Relaxed structures: GaAs/AlAs0.75P0.25 on AlAs0.75P0.25(001)

Each layer is strained to the substrate's lattice, and an alloy is one quasirandom cell.

A superlattice of the two layers (Al24As42Ga24P6), relaxed in r2SCAN:
96
Lattice="7.9408 0 0 0 7.9408 0 0 0 33.8767" pbc="T T T"
Ga 0.002 3.975 0.733
Ga 3.969 4.012 0.699
Ga 3.979 7.899 0.683
Ga 7.932 7.937 0.715
As 1.994 3.98 2.136
As 5.947 3.98 2.135
As 1.993 7.932 2.115
As 5.948 7.931 2.131
Ga 1.995 1.981 3.538
Ga 5.945 1.985 3.542
Ga 1.986 5.96 3.557
Ga 5.955 5.956 3.562
As 0.001 1.984 4.956
As 3.969 1.984 4.975
As 0.001 5.957 4.977
As 3.969 5.957 4.98
Ga 0 0.004 6.392
Ga 3.97 0.001 6.399
Ga 0.001 3.966 6.39
Ga 3.969 3.969 6.397
As 1.984 0.002 7.816
As 5.957 0.002 7.816
As 1.984 3.969 7.816
As 5.957 3.969 7.816
Ga 1.985 1.985 9.238
Ga 5.956 1.984 9.239
Ga 1.984 5.956 9.237
Ga 5.956 5.957 9.237
As 0.001 1.983 10.66
As 3.969 1.983 10.66
As 0.001 5.958 10.66
As 3.969 5.958 10.66
Ga 0.003 0 12.085
Ga 3.967 0.001 12.087
Ga -0.001 3.97 12.077
Ga 3.971 3.969 12.079
As 1.983 0.001 13.518
As 5.957 0.002 13.502
As 1.984 3.969 13.498
As 5.957 3.969 13.499
Ga 1.981 1.996 14.935
Ga 5.96 1.986 14.926
Ga 1.985 5.944 14.928
Ga 5.956 5.955 14.918
As 3.975 5.945 16.347
As 3.975 1.996 16.35
As 7.936 1.996 16.371
As 7.936 5.945 16.35
Al 3.968 -0.001 17.747
Al 4.009 3.971 17.786
Al 7.902 3.982 17.803
Al 0.003 7.93 17.763
As 1.993 3.981 19.185
P 5.947 3.981 19.168
As 1.994 7.93 19.187
As 5.948 7.931 19.166
Al 5.952 2.027 20.525
Al 1.988 1.987 20.592
Al 5.913 5.915 20.565
Al 2.031 5.953 20.632
As 3.995 1.991 21.981
As 7.916 1.991 21.977
P 3.997 5.949 21.982
As 7.918 5.95 21.975
Al 4.017 4.011 23.367
Al 7.895 3.973 23.401
Al 4.022 7.899 23.358
Al 7.889 7.938 23.392
As 1.993 3.976 24.754
P 5.948 3.977 24.759
As 1.993 7.934 24.754
P 5.948 7.934 24.758
Al 5.949 1.985 26.089
Al 5.955 5.956 26.096
Al 1.991 1.991 26.172
Al 1.985 5.949 26.181
As 3.997 1.994 27.558
As 7.914 1.994 27.56
As 3.997 5.947 27.559
As 7.914 5.947 27.559
Al 3.984 0 28.962
Al 4.023 3.97 28.997
Al 7.887 3.978 29.006
Al 7.927 7.934 28.972
As 1.991 3.98 30.372
P 5.948 3.98 30.395
As 1.992 7.93 30.376
As 5.949 7.932 30.402
Al 1.987 1.988 31.778
Al 5.953 2.03 31.755
Al 5.909 5.912 31.796
Al 2.033 5.951 31.819
As 3.976 1.993 33.183
As 7.935 1.994 33.182
P 3.977 5.946 33.184
As 7.936 5.947 33.175
